Relaxed structures: amorphous SiO2/HfO2 with an oxide layer of 50% In and 50% Mg

Each slab has the added oxide between SiO2 below and HfO2 above. Learned potentials melted, quenched and relaxed it. DFT then relaxed only its middle, for up to 12 steps.

A slab (Hf24In4Mg4O106Si24), relaxed in r2SCAN:
162
Lattice="10.5 0 0 0 10.5 0 0 0 28" pbc="T T F"
O 6.786 10.088 5.048
O 4.285 0.281 5.241
O 1.712 0.873 5.176
O 9.535 0.22 5.253
O 4.627 8.132 5.307
O 7.779 2.079 5.607
O 3.583 2.873 5.599
O 4.343 5.45 5.554
O 2.183 6.984 5.622
Si 5.308 9.598 5.658
Si 8.001 0.454 5.785
Si 3.167 1.306 5.808
O 9.868 6.897 5.932
Si 0.483 0.132 5.987
Si 3.774 6.914 6.018
O 8.024 4.979 6.198
O 0.832 9.074 6.261
Si 4.42 4.039 6.382
Si 0.841 7.464 6.41
Si 7.532 3.424 6.531
O 5.934 3.531 6.589
Si 8.569 6.41 6.821
O 7.524 7.674 7.063
O 5.565 9.463 7.255
O 7.997 10.326 7.315
O 0.487 0.898 7.434
O 3.092 1.121 7.414
O 3.866 6.94 7.663
Si 7.041 9.083 7.817
O 8.294 2.97 7.882
O 3.903 4.361 7.896
O 1.005 6.893 7.934
O 9.058 6.115 8.332
Si 1.804 0.98 8.379
Si 3.947 5.738 8.77
Si 10.257 7.01 9.007
O 10.061 8.626 9.138
O 1.974 2.372 9.311
Si 8.041 3.138 9.431
O 6.939 9.015 9.42
O 1.755 10.181 9.354
O 6.782 4.122 9.524
O 5.237 6.163 9.643
O 2.827 5.098 9.861
O 9.436 3.741 9.986
O 10.002 0.593 10.133
Si 0.353 9.717 10.065
O 7.724 1.789 10.276
Si 2.416 3.554 10.352
Si 6.406 5.38 10.455
O 10.343 6.514 10.549
O 7.718 6.298 10.676
In 5.636 9.623 10.81
Si 8.873 1.085 11.185
O 3.808 8.801 11.219
O 3.62 3.128 11.405
O 1.171 3.781 11.383
O 5.23 0.963 11.46
Si 10.081 3.651 11.462
Si 9.068 6.303 11.562
O 0.474 9.152 11.581
O 5.941 4.885 11.877
O 9.538 2.271 12.126
O 8.388 10.35 12.079
O 9.447 4.89 12.296
Si 4.356 1.927 12.384
Mg 4.158 4.77 12.746
O 3.162 6.625 12.747
O 8.779 7.415 12.699
Si 3.89 8.111 12.658
O 5.493 8.043 12.995
Hf 9.735 9.228 13.104
O 3.171 1.163 13.202
O 5.193 2.822 13.436
Mg 6.681 4.071 13.532
O 2.975 8.789 13.909
O 0.2 0.192 14.104
O 5.366 5.562 14.191
Hf 6.85 7.056 14.222
O 2.956 4.632 14.391
O 7.887 5.394 14.352
Hf 2.031 6.738 14.454
O 0.39 7.917 14.508
O 7.71 9.018 14.509
Hf 2.404 0.142 14.675
O 8.122 1.244 14.79
O 1.194 2.491 15.089
O 0.727 5.195 15.174
Si 1.8 3.959 15.358
Si 7.663 10.336 15.437
Mg 9.305 5.257 15.621
Hf 9.995 1.487 15.681
Hf 4.577 5.238 15.958
O 3.764 0.354 16.08
O 3.125 6.805 16.1
O 6.185 6.893 16.135
O 9.126 3.386 16.31
Mg 5.303 1.587 16.422
O 9.011 10.093 16.379
O 1.085 10.437 16.373
In 10.477 8.526 16.469
O 5.165 3.501 16.606
O 6.631 0.081 16.668
O 2.623 3.963 16.745
O 8.958 6.911 16.851
O 1.015 7.118 17.674
O 9.895 1.522 17.871
O 4.756 5.699 18.023
Hf 6.379 6.994 18.084
O 4.766 8.249 18.222
O 4.759 1.657 18.349
Hf 8.888 3.365 18.302
Hf 3.004 6.998 18.256
In 4.166 10.213 18.322
In 1.037 0.192 18.444
Hf 3.614 3.338 18.395
Hf 8.3 10.435 18.35
O 9.993 9.2 18.532
O 10.218 4.783 18.576
Hf 9.794 6.649 18.631
O 7.608 5.412 18.811
O 7.609 1.792 18.902
O 2.198 1.888 18.889
O 7.376 8.697 18.862
O 2.385 9.013 18.86
O 2.47 5.217 19.004
O 3.571 0.027 20.525
O 8.82 0.024 20.523
O 3.571 3.53 20.526
O 8.821 3.526 20.522
O 3.571 7.029 20.524
O 8.82 7.025 20.523
O 1.042 0.028 20.72
O 6.291 0.026 20.718
O 1.042 3.526 20.721
O 6.293 3.525 20.72
O 1.043 7.028 20.72
O 6.292 7.025 20.718
Hf 2.155 1.777 21.009
Hf 7.405 1.776 21.005
Hf 2.155 5.279 21.009
Hf 7.406 5.276 21.005
Hf 2.156 8.778 21.008
Hf 7.405 8.776 21.005
Hf 4.819 0.025 22.11
Hf 10.069 0.025 22.109
Hf 4.82 3.526 22.11
Hf 10.068 3.525 22.109
Hf 4.819 7.025 22.109
Hf 10.068 7.025 22.108
O 0.713 1.775 22.533
O 3.521 1.779 22.483
O 5.964 1.775 22.531
O 8.771 1.778 22.48
O 0.712 5.276 22.531
O 3.521 5.282 22.485
O 5.964 5.275 22.531
O 8.771 5.277 22.481
O 0.713 8.776 22.532
O 3.522 8.778 22.484
O 5.965 8.775 22.528
O 8.771 8.776 22.48

A slab (Hf24In4Mg4O106Si24), relaxed in r2SCAN:
162
Lattice="10.5 0 0 0 10.5 0 0 0 28" pbc="T T F"
O 10.209 9.089 5.136
O 7.659 10.104 5.126
O 9.969 1.146 5.223
O 5.818 1.536 5.241
O 5.078 9.391 5.201
O 4.571 6.675 5.317
O 2.568 8.235 5.336
O 1.618 2.688 5.486
Si 6.171 0 5.702
O 4.926 4.071 5.687
O 2.42 5.132 5.727
Si 9.177 10.267 5.656
Si 4.148 8.184 5.79
Si 1.2 8.951 5.85
O 7.561 3.459 5.875
O 1.77 10.483 5.862
Si 0.911 1.338 5.992
Si 6.017 2.934 6.08
Si 4.015 5.354 6.105
Si 1.333 4.062 6.321
O 10.188 4.301 6.327
Si 8.727 3.839 6.965
O 0.701 8.116 7.154
O 6.209 0.022 7.332
O 9.097 10.41 7.296
O 4.386 8.223 7.413
O 0.667 1.459 7.592
O 5.759 2.565 7.651
O 4.184 5.686 7.714
O 1.819 3.884 7.842
O 8.077 5.046 7.826
O 8.884 2.545 7.938
Si 9.695 1.157 8.182
Si 5.887 1.155 8.442
Si 4.749 7.035 8.473
O 6.361 6.863 8.683
Si 0.97 7.788 8.689
O 1.07 6.195 8.85
O 4.37 1.05 9.105
Si 1.502 4.699 9.168
Si 7.302 5.63 9.18
O 10.149 8.397 9.369
O 2.164 8.61 9.39
O 9.661 0.518 9.708
O 6.895 1.078 9.717
O 8.516 6.343 10.028
O 4.25 7.129 9.984
O 0.544 3.705 10.081
O 6.397 4.714 10.12
O 2.7 4.625 10.324
Si 9.947 9.588 10.447
Si 3.898 1.179 10.646
Si 2.243 9.132 10.933
O 2.584 2.07 11.004
Mg 4.791 5.429 11.008
O 3.487 10.156 11.062
Si 1.783 3.455 11.157
Si 6.547 0.797 11.325
Si 9.134 7.057 11.31
O 0.83 9.833 11.285
Mg 4.958 8.372 11.396
O 8.977 8.7 11.437
O 5.14 1.666 11.558
O 0.112 6.402 11.598
O 6.243 9.774 11.601
O 2.722 8.05 12.009
O 7.689 1.475 12.306
O 5.595 6.785 12.37
O 1.21 3.822 12.608
O 3.585 4.947 12.635
O 8.388 6.392 12.634
In 1.858 6.317 12.654
In 9.506 4.649 13.128
Si 8.619 1.438 13.635
O 9.556 0.109 13.678
O 9.69 2.685 13.709
Hf 6.724 6.356 13.841
Si 3.788 5.18 14.221
Mg 1.236 2.913 14.447
O 0.38 5.622 14.369
O 3.172 6.739 14.36
O 7.967 4.853 14.638
O 5.303 5.177 14.742
O 0.627 8.15 14.819
O 7.821 1.44 15.05
O 6.506 7.947 15.045
O 1.542 1.01 15.145
O 2.735 4.262 15.07
Hf 0.158 10.027 15.157
In 4.447 7.936 15.426
Si 0.167 6.751 15.483
O 9.255 6.882 16.305
In 7.502 4.542 16.61
O 3.724 9.458 16.613
O 9.082 9.8 16.552
O 1.05 2.97 16.833
O 1.101 6.35 16.809
Hf 7.514 1.009 16.949
O 6.491 2.77 16.941
O 3.711 6.427 16.911
O 6.435 9.822 16.922
O 3.595 2.788 16.986
Hf 7.59 8.12 17.033
Hf 2.349 1.155 17.116
Hf 2.564 4.593 17.145
O 6.602 6.35 17.075
O 1.156 9.814 17.068
Mg 2.46 8.094 17.565
O 9.183 4.571 17.944
O 9.151 1.325 18.121
Hf 5.085 2.814 18.436
Hf 10.35 2.954 18.434
Hf 10.23 6.4 18.415
Hf 4.977 9.737 18.431
Hf 10.228 9.819 18.428
O 3.835 0.895 18.504
Hf 5.081 6.306 18.479
O 9.048 8.097 18.549
O 3.877 4.593 18.651
O 1.12 1.179 18.833
O 6.46 8.125 18.833
O 6.385 1.069 18.864
O 6.345 4.53 18.92
O 1.121 4.681 18.854
O 1.018 8.043 18.907
O 3.942 8.069 18.858
O 5.218 2.845 20.536
O 10.467 2.843 20.532
O 5.22 6.344 20.535
O 10.472 6.346 20.534
O 5.22 9.847 20.536
O 10.47 9.848 20.535
O 2.495 2.845 20.734
O 7.746 2.844 20.731
O 2.499 6.343 20.732
O 7.748 6.344 20.729
O 2.498 9.845 20.732
O 7.747 9.845 20.738
Hf 1.385 1.093 21.017
Hf 6.635 1.094 21.021
Hf 1.385 4.594 21.018
Hf 6.634 4.594 21.018
Hf 1.387 8.094 21.018
Hf 6.636 8.094 21.02
Hf 3.97 2.844 22.123
Hf 9.222 2.843 22.119
Hf 3.973 6.343 22.122
Hf 9.221 6.343 22.119
Hf 3.972 9.844 22.121
Hf 9.225 9.843 22.123
O 0.02 1.095 22.491
O 2.827 1.095 22.545
O 5.268 1.096 22.494
O 8.079 1.096 22.547
O 0.017 4.594 22.489
O 2.826 4.595 22.547
O 5.268 4.593 22.492
O 8.076 4.594 22.542
O 0.019 8.095 22.49
O 2.828 8.095 22.544
O 5.269 8.092 22.492
O 8.078 8.091 22.546

A slab (Hf24In4Mg4O106Si24), relaxed in r2SCAN:
162
Lattice="10.5 0 0 0 10.5 0 0 0 29" pbc="T T F"
O 7.376 3.233 5.18
O 6.539 0.26 5.588
Si 7.037 1.801 5.965
O 9.09 5.178 6.08
O 6.461 5.6 6.134
Si 7.638 4.477 6.221
O 8.537 1.467 6.493
O 10.352 9.984 6.55
O 4.227 7.091 6.594
O 5.668 2.308 6.705
O 6.605 8.215 6.653
O 0.634 2.072 6.773
O 10.481 7.232 6.808
Si 6.073 9.755 6.805
O 4.453 9.65 6.942
Si 5.798 6.813 6.963
Si 9.944 0.983 7.08
O 2.06 8.692 7.075
O 3.15 3.108 7.17
O 0.946 4.693 7.182
Si 10.15 5.696 7.206
Si 0.469 8.68 7.325
Si 3.575 8.362 7.412
Si 1.544 3.213 7.511
O 7.687 3.846 7.719
Si 4.573 2.698 7.831
O 6.627 10.364 8.22
O 5.784 6.479 8.57
O 9.738 0.863 8.68
O 5.279 3.87 8.745
O 9.519 5.755 8.699
O 4.537 1.378 8.787
O 0.088 8.867 8.907
O 3.736 7.984 9.001
O 1.504 2.949 9.099
Si 6.876 3.673 9.103
Si 5.978 0.838 9.352
O 7.02 2.092 9.543
Si 10.409 10.317 9.733
Si 4.673 6.838 9.768
O 1.302 0.553 10.248
O 7.848 4.37 10.244
Si 8.871 5.723 10.163
O 3.963 5.487 10.438
O 7.907 6.977 10.408
Si 1.32 2.223 10.518
O 5.565 0.445 10.884
O 5.46 7.666 10.949
O 9.255 10.198 10.855
O 2.685 2.871 11.229
O 10.485 2.559 11.251
O 9.984 5.627 11.322
O 5.209 3.258 11.361
Si 3.787 4.132 11.438
Mg 8.669 2.765 11.572
Si 6.92 7.347 11.667
Si 5.601 1.807 12.009
O 10.116 8.149 12.034
Mg 4.28 9.947 12.119
Si 9.057 9.357 12.244
O 7.518 8.744 12.273
O 7.151 1.767 12.405
O 2.921 8.75 12.355
Si 10.276 6.645 12.601
O 6.777 6.121 12.68
O 4.452 1.262 12.989
O 3.47 4.509 12.95
O 1.369 6.584 13.028
O 8.887 3.616 13.319
Si 2.253 7.962 13.54
O 9.431 10.287 13.487
Mg 2.982 2.538 13.847
O 9.262 6.385 13.787
O 1.017 3.853 14.171
Hf 7.676 5.144 14.237
In 7.671 1.625 14.473
Si 9.998 3.471 14.542
O 1.266 8.829 14.491
O 3.27 7.183 14.559
O 6.534 3.366 14.687
Hf 2.401 5.286 14.673
O 1.933 1.25 14.876
O 9.749 1.925 15.033
Hf 0.282 0.013 15.088
O 6.997 10.403 15.212
O 3.49 3.8 15.485
O 9.294 4.472 15.609
O 6.564 5.666 15.754
O 1.287 6.225 16.026
Hf 5.38 3.801 16.369
O 9.376 9.922 16.367
Si 7.762 9.864 16.526
O 4.785 1.642 16.637
In 2.219 8.009 16.647
In 2.753 1.322 16.791
O 7.309 8.373 16.936
O 1.499 10.05 16.876
Mg 10.113 5.598 16.991
O 4.878 5.46 17.496
Hf 6.696 6.635 17.575
O 3.917 8.721 17.567
O 6.815 3.156 17.658
O 7.418 0.41 17.765
O 8.295 5.574 18.078
O 0.903 4.799 18.252
O 0.823 7.756 18.424
O 1.639 1.69 18.527
Hf 5.547 1.646 18.565
O 4.363 3.201 18.686
In 1.079 9.918 18.965
O 9.427 2.274 19.239
O 5.721 7.078 19.264
Hf 7.989 3.877 19.359
Hf 4.446 5.157 19.432
Hf 0.837 3.217 19.519
Hf 4.458 8.656 19.458
Hf 8.203 0.632 19.587
O 3.135 6.87 19.611
Hf 1.249 6.28 19.665
O 5.94 10.165 19.79
O 6.917 2.114 19.898
O 2.836 9.827 20.023
O 9.807 10.049 20
O 2.5 4.524 20.108
O 6.309 4.703 20.073
O 9.854 4.703 20.131
O 1.018 3.272 21.699
O 4.511 3.273 21.698
O 8.014 3.278 21.693
O 1.012 8.524 21.695
O 4.52 8.525 21.694
O 8.011 8.526 21.696
O 1.013 0.548 21.895
O 4.517 0.549 21.889
O 8.015 0.554 21.88
O 1.017 5.798 21.891
O 4.514 5.8 21.887
O 8.014 5.801 21.888
Hf 2.765 4.684 22.183
Hf 6.263 4.685 22.178
Hf 9.764 4.687 22.178
Hf 2.764 9.936 22.178
Hf 6.267 9.933 22.178
Hf 9.762 9.936 22.179
Hf 1.014 2.022 23.283
Hf 4.516 2.018 23.28
Hf 8.014 2.02 23.275
Hf 1.015 7.27 23.279
Hf 4.516 7.27 23.278
Hf 8.014 7.27 23.28
O 6.263 3.31 23.649
O 9.763 3.313 23.65
O 2.765 8.563 23.647
O 2.766 0.871 23.706
O 6.269 0.869 23.703
O 9.76 0.872 23.706
O 2.764 3.312 23.657
O 2.766 6.122 23.706
O 6.263 6.119 23.705
O 9.764 6.122 23.704
O 6.264 8.562 23.654
O 9.759 8.563 23.651

A slab (Hf24In4Mg4O106Si24), relaxed in r2SCAN:
162
Lattice="10.5 0 0 0 10.5 0 0 0 29" pbc="T T F"
O 6.931 1.698 5.442
O 6.355 4.455 5.671
O 7.755 9.486 5.666
O 8.863 3.273 5.791
O 6.727 7.056 5.941
O 9.401 7.14 6.029
Si 7.271 3.165 6.086
Si 6.895 0.259 6.243
O 5.298 10.439 6.245
O 0.881 2.665 6.279
Si 8.002 7.991 6.327
O 4.234 6.1 6.356
Si 5.842 5.8 6.487
O 1.516 6.285 6.494
O 3.029 1.208 6.863
Si 10.006 3.238 6.928
O 3.01 3.944 6.886
Si 10.464 6.344 7.035
Si 2.876 5.554 7.079
Si 2.219 2.569 7.197
Si 4.367 0.51 7.449
O 10.113 4.796 7.374
O 7.133 3.147 7.698
O 7.339 0.576 7.802
O 8.03 8.326 7.912
O 6.109 5.636 8.074
O 9.803 2.257 8.246
O 5.075 1.674 8.351
O 4.183 9.731 8.411
O 10.271 7.116 8.459
Si 6.678 1.872 8.569
O 2.779 5.827 8.679
O 1.797 2.549 8.777
Si 8.895 7.682 9.117
Si 0.351 2.404 9.461
Si 6.509 5.681 9.609
O 7.936 6.422 9.755
Si 3.537 6.445 10.027
Si 4.269 9.405 10.023
O 7.245 1.748 10.096
O 3.362 8.037 10.129
O 9.007 8.778 10.231
O 0.136 1.067 10.324
O 6.56 4.206 10.316
O 5.165 6.294 10.275
O 0.064 3.678 10.427
O 5.778 9.401 10.496
Mg 7.578 9.963 10.632
O 3.407 10.484 10.947
Si 7.008 2.958 11.23
O 2.884 5.656 11.291
Si 10.492 0.803 11.896
O 8.388 3.384 11.941
Si 9.974 3.676 11.93
O 9.086 0.009 12.182
O 6.029 2.309 12.292
O 1.145 10.336 12.392
Si 2.768 10.408 12.425
O 0.076 2.29 12.648
O 10.288 5.097 12.628
Si 3.226 5.279 12.829
O 4.83 4.897 13.027
O 9.77 7.824 12.975
O 3.166 9.025 13.155
O 3.069 1.237 13.314
O 2.543 3.862 13.277
Si 9.103 9.276 13.35
Mg 6.285 6.114 13.35
O 7.49 9.017 13.421
In 4.524 2.808 13.501
Si 9.643 6.297 13.547
O 2.81 6.456 13.837
O 8.105 5.909 13.91
O 5.405 7.649 14.02
Si 4.044 8.488 14.38
O 9.745 10.002 14.624
In 1.831 2.51 14.752
Si 6.565 8.932 14.787
O 5.045 9.79 14.761
O 10.348 6.268 15.027
In 8.728 1.1 15.504
O 3.881 2.455 15.505
O 10.475 2.423 15.576
In 1.869 6.197 15.609
O 7.04 2.412 15.713
O 7.15 10.214 15.738
O 7.148 7.764 15.827
O 3.283 8.091 15.761
Mg 5.551 0.91 15.878
Mg 8.505 6.135 15.927
O 1.939 4.271 16.542
O 8.707 4.476 17.231
O 5.358 4.363 17.413
O 8.892 1.858 17.549
O 1.653 7.05 17.519
O 5.239 9.672 17.515
O 5.282 1.827 17.598
O 1.841 1.976 17.564
Hf 0.073 3.113 17.581
Hf 3.634 3.149 17.578
Hf 7.047 3.176 17.644
O 8.957 7.122 17.581
O 1.758 9.629 17.604
O 8.919 9.633 17.629
O 5.27 7.184 17.695
Hf 3.58 8.5 17.83
Hf 7.059 8.508 17.772
Hf 0.067 8.556 18.041
O 0.17 4.705 18.912
O 3.422 4.701 18.96
Hf 5.318 5.754 19.011
Hf 8.805 5.774 19.047
Hf 5.291 0.543 19.134
Hf 1.832 0.612 19.088
Hf 8.811 0.571 19.128
O 7.09 4.708 19.21
Hf 1.809 5.87 19.151
O 3.547 9.958 19.344
O 7.049 9.976 19.277
O 0.065 2.03 19.455
O 3.575 2.025 19.482
O 7.101 2.014 19.462
O 3.453 7.241 19.517
O 7.149 7.241 19.469
O 0.086 9.97 19.484
O 0.086 7.226 19.593
O 1.818 0.864 21.191
O 5.32 0.865 21.191
O 8.816 0.859 21.188
O 1.812 6.113 21.189
O 5.318 6.116 21.186
O 8.821 6.109 21.187
O 1.818 3.39 21.38
O 5.318 3.391 21.377
O 8.818 3.385 21.383
O 1.818 8.64 21.381
O 5.317 8.642 21.378
O 8.819 8.636 21.38
Hf 0.068 2.271 21.672
Hf 3.568 2.274 21.672
Hf 7.067 2.272 21.673
Hf 0.067 7.52 21.673
Hf 3.566 7.525 21.67
Hf 7.067 7.523 21.668
Hf 1.817 4.857 22.771
Hf 5.318 4.858 22.768
Hf 8.818 4.856 22.771
Hf 1.818 10.107 22.773
Hf 5.319 10.108 22.771
Hf 8.818 10.105 22.771
O 0.066 0.897 23.143
O 3.568 0.899 23.143
O 7.068 0.899 23.147
O 0.065 6.147 23.148
O 3.566 6.149 23.139
O 7.067 6.15 23.139
O 0.069 3.706 23.198
O 3.568 3.708 23.198
O 7.065 3.709 23.198
O 0.068 8.956 23.199
O 3.569 8.957 23.199
O 7.067 8.957 23.195

A slab (Hf24In4Mg4O106Si24), relaxed in r2SCAN:
162
Lattice="10.5 0 0 0 10.5 0 0 0 29" pbc="T T F"
O 0.493 5.216 5.344
O 2.573 7.153 5.531
O 10.473 7.84 5.787
O 10.097 2.412 5.947
Si 1.056 6.641 5.969
O 5.292 7.533 6.051
O 3.752 9.564 6.084
O 7.954 8.522 6.197
Si 0.107 3.94 6.336
O 7.368 5.939 6.411
Si 3.743 7.962 6.384
O 5.491 1.182 6.55
Si 6.806 7.455 6.667
Si 9.496 8.738 6.739
O 10.063 10.273 6.674
O 2.925 1.389 6.823
Si 4.159 0.345 6.976
O 1.523 3.655 7.04
O 8.011 1.134 7.084
Si 9.605 1.288 7.055
O 6.892 3.44 7.204
O 9.396 4.462 7.273
Si 7.82 4.749 7.437
Si 6.64 1.864 7.481
O 1.114 6.364 7.561
Si 2.595 2.684 7.713
O 3.295 7.754 7.948
O 3.906 3.559 8.032
O 6.683 7.696 8.279
O 9.544 8.254 8.3
O 10.08 1.79 8.549
O 5.128 5.672 8.5
O 4.412 10.347 8.512
Si 2.109 6.927 8.693
O 6.284 1.548 9.047
O 7.615 5.301 8.955
O 2.072 2.208 9.149
Si 4.027 4.717 9.153
Si 6.416 6.373 9.163
O 2.726 5.626 9.464
Si 0.715 1.339 9.591
Si 10.368 8.743 9.624
O 0.615 10.198 9.579
Si 5.427 0.341 9.735
O 1.157 7.729 9.757
O 6.593 9.705 10.077
O 4.649 4.134 10.53
O 6.693 7.07 10.673
O 9.077 8.639 10.655
Si 7.45 8.608 10.861
O 4.646 0.755 11.032
O 0.279 1.85 11.021
Si 4.451 4.242 12.142
O 8.371 1.407 12.304
Si 9.824 2.087 12.319
O 3.064 3.43 12.489
O 7.202 8.748 12.48
O 9.887 3.684 12.559
O 4.655 5.781 12.578
Mg 4.328 1.541 12.691
In 1.248 4.298 12.905
O 0.427 9.246 12.941
O 5.461 3.251 13.024
O 1.764 6.225 13.021
In 6.297 6.946 13.123
O 0.304 1.421 13.478
In 7.363 0.135 13.579
O 5.283 0.247 13.873
O 8.986 6.883 13.969
In 0.456 7.484 13.976
Si 0.116 10.392 13.996
O 4.824 8.067 14.095
Mg 3.319 6.764 14.189
O 6.959 5.371 14.477
O 9.081 10.345 14.643
Si 4.973 9.482 14.925
Hf 5.704 3.699 15.018
Si 8.444 5.856 15.077
O 1.547 4.17 15.218
O 9.487 4.601 15.208
O 4.075 5.229 15.162
O 0.938 10.242 15.378
O 1.886 7.492 15.509
O 3.923 2.788 15.566
O 6.426 9.418 15.708
O 6.934 2.468 15.786
Si 3.1 4.141 15.846
O 3.682 9.671 15.828
Si 0.137 3.966 16.137
Mg 9.716 0.753 16.279
O 8.144 6.543 16.497
O 0.104 2.452 16.585
Hf 1.947 9.225 16.844
O 2.902 4.539 17.406
O 8.131 0.62 17.508
O 5.656 4.201 17.517
O 0.268 4.801 17.527
O 8.196 4.042 17.74
O 0.494 7.767 17.749
Hf 6.687 9.549 17.703
O 0.275 0.194 17.805
O 5.591 0.747 17.758
O 5.997 7.569 17.838
Hf 6.994 2.366 17.887
Hf 7.059 5.749 17.998
O 3.084 7.793 17.965
Hf 1.773 6.186 18.136
Mg 1.536 1.701 18.183
O 2.783 0.02 18.27
O 8.289 9.102 18.956
O 3.149 2.486 19.08
Hf 4.277 4.12 19.144
Hf 9.473 0.439 19.242
Hf 9.597 4.02 19.227
Hf 4.275 0.794 19.25
O 8.49 5.983 19.344
Hf 4.546 7.487 19.259
Hf 9.716 7.689 19.285
O 8.399 2.274 19.416
O 3.214 5.839 19.538
O 0.387 2.415 19.648
O 5.386 9.404 19.598
O 5.663 2.507 19.652
O 5.723 5.79 19.689
O 0.513 5.932 19.733
O 0.228 9.356 19.889
O 4.467 0.635 21.373
O 9.718 0.632 21.369
O 4.468 4.139 21.376
O 9.719 4.134 21.366
O 4.467 7.635 21.376
O 9.716 7.633 21.366
O 1.747 0.632 21.573
O 6.997 0.631 21.56
O 1.749 4.13 21.57
O 6.998 4.132 21.561
O 1.748 7.633 21.571
O 6.994 7.629 21.568
Hf 0.635 2.381 21.855
Hf 5.882 2.381 21.851
Hf 0.635 5.881 21.851
Hf 5.88 5.879 21.859
Hf 0.634 9.381 21.854
Hf 5.882 9.382 21.853
Hf 3.222 0.631 22.961
Hf 8.468 0.629 22.952
Hf 3.22 4.131 22.962
Hf 8.47 4.129 22.951
Hf 3.22 7.632 22.963
Hf 8.471 7.628 22.952
O 4.518 2.385 23.328
O 9.766 2.384 23.326
O 4.517 5.882 23.337
O 9.766 5.879 23.323
O 4.519 9.384 23.332
O 9.767 9.378 23.326
O 2.075 2.382 23.387
O 7.324 2.379 23.375
O 2.074 5.882 23.382
O 7.325 5.877 23.38
O 2.076 9.382 23.386
O 7.326 9.382 23.375

A slab (Hf24In4Mg4O106Si24), relaxed in r2SCAN:
162
Lattice="10.5 0 0 0 10.5 0 0 0 28" pbc="T T F"
O 1.396 0.926 5.035
O 4.021 1.155 5.077
O 2.792 8.955 5.082
O 6.609 2.054 5.23
O 0.823 3.657 5.34
Si 2.76 0.124 5.495
O 9.337 1.757 5.482
O 4.261 6.503 5.532
O 4.731 3.863 5.605
Si 0.438 2.083 5.725
Si 5.057 2.26 5.763
O 1.676 6.366 5.929
Si 2.963 7.455 5.912
O 9.622 5.495 6.141
Si 7.914 2.068 6.235
Si 0.707 5.04 6.279
Si 5.08 5.308 6.33
O 6.716 5.609 6.343
O 8.079 3.522 6.94
Si 8.201 5.135 6.912
O 2.84 0.066 7.114
O 0.707 1.94 7.307
O 7.493 1.018 7.426
O 5.08 1.998 7.376
O 3.342 8.028 7.39
O 5.368 9.921 7.689
O 1.086 4.467 7.791
O 4.499 5.243 7.859
Si 3.788 9.513 7.883
Si 6.01 0.874 8.105
O 8.447 5.785 8.369
Si 0.792 3.009 8.51
O 7.448 8.249 9.046
O 2.145 2.604 9.301
Si 4.999 5.092 9.408
O 3.312 9.434 9.413
Si 7.726 6.756 9.467
O 10.085 3.116 9.593
O 6.224 1.03 9.701
O 5.222 3.505 9.845
O 6.311 5.944 9.795
Mg 6.901 9.596 10.25
O 3.752 5.513 10.377
O 7.636 3.088 10.499
Si 6.169 2.45 10.604
O 3.739 0.993 10.793
O 9.15 0.962 10.799
Si 2.49 2.003 10.752
Si 9.138 2.596 10.81
O 8.759 6.821 10.794
Si 3.756 9.833 10.91
O 10.29 9.169 11.022
O 1.185 1.16 11.223
O 5.231 9.271 11.168
Si 10.405 0.213 11.545
Si 9.121 8.178 11.645
O 2.938 3.279 11.653
Si 3.554 4.76 11.79
O 7.785 9.041 11.889
O 5.832 1.983 12.106
O 2.755 9.429 12.103
O 9.462 3.024 12.338
O 4.983 4.812 12.597
O 2.504 5.545 12.759
Mg 6.111 8.599 12.817
O 9.678 7.775 13.143
O 10.277 0.214 13.165
O 7.002 6.475 13.419
Si 5.28 1.367 13.505
O 10.481 5.143 13.602
O 4.638 7.315 13.587
Si 5.542 5.913 13.669
O 5.508 10.281 13.749
Mg 8.832 6.103 13.803
O 3.689 1.52 13.872
Si 1.522 4.905 13.868
O 1.462 3.252 13.981
In 3.263 9.874 14.01
Hf 9.876 3.146 14.257
Hf 0.112 9.162 14.37
O 1.802 8.062 14.478
O 6.025 2.26 14.638
O 8.613 1.869 15.202
O 8.682 4.545 15.155
O 5.094 5.415 15.164
Hf 3.36 7.055 15.155
O 1.638 0.078 15.339
O 2.068 5.423 15.297
In 2.469 2.202 15.484
Si 7.143 2.113 15.75
O 9.357 8.965 15.775
O 3.886 8.945 15.85
O 0.556 2.914 16.482
O 6.861 3.362 16.803
O 6.88 0.907 16.869
O 3.528 3.618 16.898
O 3.502 1.046 17.037
Hf 8.655 4.747 17.141
O 3.681 6.351 17.072
Mg 1.653 4.611 17.158
Hf 5.155 4.88 17.2
O 10.413 5.695 17.188
O 7.018 5.933 17.183
In 5.119 10.076 17.237
In 8.627 9.949 17.413
Hf 1.954 10.078 17.385
O 0.07 0.352 17.516
O 6.675 8.843 17.655
O 1.427 8.195 17.835
O 8.866 3.197 18.407
Hf 0.132 2.099 18.494
O 3.65 9.219 18.461
Hf 6.952 2.139 18.727
Hf 3.519 2.343 18.689
Hf 10.486 7.041 18.659
Hf 3.311 7.339 18.748
Hf 7.147 7.26 18.708
O 8.96 8.329 18.688
O 1.739 3.309 18.788
O 5.287 3.505 18.805
O 1.904 0.793 19.119
O 8.513 0.793 19.138
O 5.312 0.906 19.1
O 8.704 5.882 19.15
O 5.215 6.315 19.068
O 1.77 6.061 19.206
O 3.506 1.985 20.805
O 6.995 1.986 20.805
O 10.496 1.985 20.803
O 0 7.236 20.802
O 3.504 7.234 20.804
O 6.998 7.236 20.804
O 0 4.705 20.992
O 3.502 4.704 20.994
O 7.004 4.706 20.996
O 3.5 9.956 21.003
O 6.994 9.955 21.004
O 10.496 9.957 21.006
Hf 1.748 0.567 21.287
Hf 5.248 0.572 21.292
Hf 8.745 0.568 21.289
Hf 1.752 5.819 21.28
Hf 5.253 5.822 21.28
Hf 8.752 5.82 21.282
Hf 3.5 3.233 22.387
Hf 7 3.234 22.389
Hf 10.498 3.233 22.386
Hf 3.498 8.48 22.392
Hf 6.995 8.48 22.393
Hf 10.497 8.479 22.392
O 1.748 1.933 22.759
O 5.249 1.937 22.768
O 8.745 1.934 22.762
O 1.749 4.375 22.805
O 5.251 4.38 22.807
O 8.753 4.378 22.811
O 1.748 7.18 22.758
O 5.249 7.182 22.762
O 8.748 7.182 22.76
O 1.748 9.623 22.815
O 5.245 9.627 22.821
O 8.744 9.624 22.816
